Relaxed structures: R-3 CaMgC2O6(10-14) on F-43m AgI(111)B

2 cells of CaMgC2O6(10-14) on 4 of AgI(111)B, with [12-3-1] along [10-1]; the film is strained by +4.4% and −4.0% in the plane and +0.3% along its normal. The learned potential PET-MAD placed the film on the substrate, for up to three pairs of terminations. DFT then relaxed up to 6 Å on each side of the interface, with the rest of the substrate held and the rest of the film rigid, and the same atoms of each slab alone.

The strained slab of R-3 CaMgC2O6(10-14) alone (28 C, 14 Ca, 14 Mg and 84 O atoms), relaxed in r2SCAN+rVV10:
140
Lattice="9.2098 0 0 -4.6049 7.9759 0 0 0 32" pbc="T T F"
O -0.594 2.489 6.787
O 4.667 3.483 6.767
O 1.708 6.477 6.787
O -2.24 7.471 6.767
C 1.693 0.412 7.327
O 6.968 1.103 7.345
O 2.16 1.621 7.319
C 3.996 4.399 7.327
O 0.061 5.091 7.346
O 4.462 5.609 7.319
Ca 4.54 1.254 7.426
Ca -2.367 5.242 7.426
C 7.587 2.235 7.471
C 0.68 6.223 7.471
Mg 1.066 3.32 7.553
Mg 3.369 7.308 7.553
O 0.591 0.175 7.971
O 2.893 4.163 7.971
O 7.098 3.111 8.298
O 0.191 7.098 8.298
O 0.654 3.013 9.522
O 2.957 7.001 9.521
O 4.694 2.025 9.612
O -2.212 6.015 9.611
O 3.08 0.63 10.193
Mg 6.474 2.844 10.234
C 0.085 3.921 10.239
O 5.382 4.618 10.195
Mg -0.433 6.832 10.234
C 2.388 7.909 10.238
Ca 0.694 0.788 10.26
O 7.546 1.083 10.32
C 3.668 1.761 10.338
Ca 2.996 4.777 10.26
O 0.639 5.071 10.32
C -3.238 5.748 10.336
O -0.98 3.677 10.901
O 1.322 7.666 10.901
O 3.202 2.633 11.155
O -3.706 6.619 11.155
O 5.97 2.549 12.231
O -0.937 6.537 12.231
O 0.766 1.691 12.451
O 3.068 5.679 12.451
O 8.523 0.161 13.088
Ca 6.054 0.357 13.128
Mg 2.603 2.357 13.128
C 5.418 3.373 13.052
O 1.616 4.149 13.088
Ca -0.853 4.346 13.128
Mg 4.906 6.344 13.128
C -1.49 7.361 13.052
O 3.583 0.564 13.169
C -0.206 1.333 13.203
O 5.886 4.552 13.169
C 2.097 5.321 13.203
O 4.444 3.011 13.805
O -2.463 6.999 13.805
O -0.753 2.156 14.025
O 1.549 6.144 14.025
O 2.095 2.128 15.1
O 4.397 6.116 15.1
O 6.1 1.27 15.32
O -0.807 5.258 15.32
C 1.542 2.952 15.921
C 3.845 6.939 15.921
O 8.918 0.143 16.038
Mg 7.938 1.935 15.998
O 6.95 3.727 15.958
Ca 4.482 3.924 15.997
O 2.011 4.131 16.038
Mg 1.031 5.923 15.998
O 0.043 7.715 15.958
Ca -2.426 7.912 15.997
C 5.129 0.911 16.072
C -1.779 4.899 16.072
O 0.569 2.59 16.674
O 2.872 6.577 16.674
O 4.582 1.735 16.894
O -2.326 5.723 16.894
O 7.429 1.707 17.97
O 0.522 5.695 17.97
O 2.225 0.849 18.189
O 4.527 4.837 18.189
C 6.877 2.53 18.791
O 3.075 3.306 18.827
C -0.03 6.518 18.791
O -3.832 7.294 18.827
C 1.254 0.49 18.942
Mg 4.063 1.514 18.867
Ca 0.607 3.503 18.867
O -1.865 3.71 18.908
C 3.556 4.478 18.942
Mg -2.845 5.502 18.867
Ca 2.909 7.491 18.867
O 0.438 7.698 18.908
O 5.904 2.168 19.544
O -1.004 6.156 19.544
O 0.706 1.314 19.764
O 3.009 5.302 19.764
O 3.478 1.232 20.841
O 5.781 5.219 20.841
O 7.66 0.183 21.103
O 0.752 4.171 21.103
C 3.009 2.099 21.66
O -0.862 2.776 21.687
Ca 5.99 3.069 21.743
C 5.312 6.087 21.66
O 1.44 6.764 21.687
Ca -0.918 7.057 21.743
Mg 0.209 1.015 21.76
O 3.6 3.227 21.806
C -0.309 3.925 21.767
Mg 2.511 5.003 21.76
O -3.307 7.215 21.806
C 1.993 7.913 21.767
O 1.983 1.834 22.381
O 4.286 5.822 22.381
O 6.03 0.846 22.484
O -0.878 4.834 22.484
O -0.395 0.756 23.706
O 1.908 4.744 23.706
O 6.094 3.677 24.036
O -0.813 7.665 24.036
Mg 5.614 0.548 24.45
C -0.899 1.625 24.531
Mg -1.293 4.536 24.45
C 1.404 5.613 24.531
Ca 2.13 2.6 24.574
Ca 4.432 6.588 24.574
O 4.52 2.245 24.701
O -0.291 2.76 24.662
C 4.996 3.45 24.691
O -2.387 6.233 24.701
O 2.011 6.748 24.662
C -1.912 7.438 24.691
O 7.283 1.359 25.211
O 0.376 5.347 25.211
O 2.039 0.384 25.259
O 4.342 4.372 25.259

The interface (24 Ag, 28 C, 14 Ca, 24 I, 14 Mg and 84 O atoms), relaxed in r2SCAN+rVV10:
188
Lattice="9.2098 0 0 -4.6049 7.9759 0 0 0 57.6" pbc="T T F"
I -0.643 5.517 7.164
Ag 0.673 6.465 9.189
I 4.343 3.418 10.92
I -2.132 7.249 10.939
I -0.057 3.746 11.022
I 2.329 7.586 10.989
Ag 1.876 1.879 11.415
Ag 6.828 2.365 11.639
Ag 4.642 6.099 11.685
Ag 0 2.659 13.697
Ag 4.605 2.659 13.697
Ag -2.302 6.647 13.697
Ag 2.302 6.647 13.697
I 0 0 14.636
I 4.605 0 14.636
I -2.302 3.988 14.636
I 2.302 3.988 14.636
Ag 0 0 17.456
Ag 4.605 0 17.456
Ag -2.302 3.988 17.456
Ag 2.302 3.988 17.456
I 2.302 1.329 18.396
I 6.907 1.329 18.396
I 0 5.317 18.396
I 4.605 5.317 18.396
Ag 2.302 1.329 21.216
Ag 6.907 1.329 21.216
Ag 0 5.317 21.216
Ag 4.605 5.317 21.216
I 0 2.659 22.156
I 4.605 2.659 22.156
I -2.302 6.647 22.156
I 2.302 6.647 22.156
Ag -2.622 6.081 24.921
Ag 4.468 2.634 25
Ag 0.04 2.767 24.966
Ag 2.233 6.85 24.988
I -0.305 7.792 25.599
I 0.053 0.013 25.717
I 2.282 4.164 25.962
I 6.863 3.643 26.169
Ag 4.703 1.571 27.715
Ag -0.054 0.651 28.455
Ag 3.417 4.03 28.608
I 5.355 5.776 29.349
I 2.347 1.622 29.422
I 6.625 0.451 29.506
Ag 6.01 3.107 29.692
O 0.213 0.483 32.008
O 6.465 3.52 31.97
O 2.566 4.481 31.971
O -0.392 7.432 32.001
O -0.009 2.634 32.442
C -0.467 1.423 32.515
O 4.831 2.109 32.523
Ca 2.36 2.238 32.61
C 1.895 5.378 32.562
O -2.049 6.072 32.583
Ca 4.73 6.222 32.583
O 2.36 6.584 32.599
Mg 5.861 0.313 32.725
C 5.436 3.233 32.683
C -1.429 7.205 32.684
Mg -1.046 4.326 32.776
O 7.641 1.214 33.167
O 0.792 5.111 33.194
O 2.68 0.12 33.488
O 4.992 4.094 33.525
O 5.427 0.02 34.705
O -1.477 3.99 34.722
O 2.575 3.015 34.807
O 4.873 6.996 34.801
C 4.858 0.921 35.43
O 0.945 1.63 35.361
C -2.037 4.907 35.442
O 3.265 5.598 35.407
Mg -2.564 7.821 35.424
Ca 7.765 1.769 35.466
O 5.412 2.074 35.519
C 1.541 2.757 35.522
Mg 4.343 3.831 35.451
Ca 0.884 5.777 35.462
O -1.483 6.056 35.52
C 3.851 6.732 35.531
O 3.796 0.675 36.096
O 6.107 4.66 36.105
O 1.066 3.617 36.348
O 3.374 7.604 36.347
O 3.845 3.534 37.43
O -3.063 7.522 37.43
O -1.36 2.676 37.649
O 0.943 6.664 37.649
C 0.99 0.37 38.251
O 6.398 1.145 38.287
Ca 3.929 1.342 38.327
Mg 0.478 3.341 38.327
C 3.292 4.357 38.251
O -0.51 5.133 38.287
Ca -2.978 5.33 38.327
Mg 2.78 7.329 38.327
O 1.458 1.549 38.368
C 6.879 2.317 38.402
O 3.76 5.537 38.368
C -0.029 6.305 38.402
O 0.017 0.007 39.004
O 2.319 3.995 39.004
O 6.331 3.141 39.224
O -0.576 7.129 39.224
O -0.031 3.113 40.299
O 2.272 7.101 40.299
O 3.975 2.255 40.519
O -2.933 6.243 40.519
C -0.583 3.936 41.12
C 1.72 7.924 41.12
O 2.522 0.724 41.156
Ca 0.054 0.921 41.196
O 6.793 1.128 41.237
Mg 5.813 2.92 41.196
O 4.825 4.712 41.156
Ca 2.356 4.909 41.196
O -0.115 5.116 41.237
Mg -1.095 6.908 41.196
C 3.003 1.896 41.271
C 5.306 5.884 41.271
O -1.556 3.574 41.873
O 0.746 7.562 41.873
O 2.456 2.72 42.093
O 4.759 6.708 42.093
O 5.304 2.691 43.168
O -1.603 6.679 43.168
O 0.099 1.834 43.388
O 2.402 5.821 43.388
O 7.857 0.303 44.026
C 4.752 3.515 43.989
O 0.95 4.291 44.026
C -2.156 7.503 43.989
Ca 5.388 0.5 44.065
O 2.917 0.706 44.106
C 8.338 1.475 44.14
Mg 1.937 2.499 44.066
Ca -1.519 4.488 44.065
O 5.22 4.694 44.106
C 1.431 5.463 44.14
Mg 4.24 6.487 44.066
O 3.778 3.153 44.742
O -3.129 7.141 44.742
O 7.791 2.298 44.962
O 0.883 6.286 44.962
O 1.353 2.216 46.039
O 3.655 6.204 46.039
O 5.534 1.168 46.301
O -1.373 5.156 46.301
Ca 1.562 0.066 46.942
C 0.884 3.084 46.859
O 6.222 3.761 46.885
Ca 3.864 4.053 46.942
C 3.186 7.072 46.859
O -0.685 7.749 46.885
O 8.382 0.223 47.005
C 4.473 0.922 46.966
Mg 7.293 2 46.959
O 1.475 4.212 47.005
C -2.434 4.91 46.966
Mg 0.386 5.987 46.959
O -0.142 2.819 47.58
O 2.16 6.806 47.58
O 3.904 1.831 47.683
O -3.003 5.819 47.683
O 6.69 1.741 48.905
O -0.218 5.729 48.905
O 1.667 0.673 49.235
O 3.969 4.661 49.235
Mg 3.489 1.532 49.649
Mg 5.792 5.52 49.649
C 6.186 2.61 49.73
C -0.722 6.598 49.73
Ca 0.004 3.584 49.773
Ca 2.307 7.572 49.773
C 0.568 0.447 49.89
O 2.395 3.23 49.899
O 6.793 3.745 49.861
C 2.87 4.435 49.89
O 4.697 7.218 49.899
O -0.114 7.733 49.861
O 5.158 2.343 50.41
O -1.749 6.331 50.41
O -0.086 1.369 50.458
O 2.216 5.357 50.458
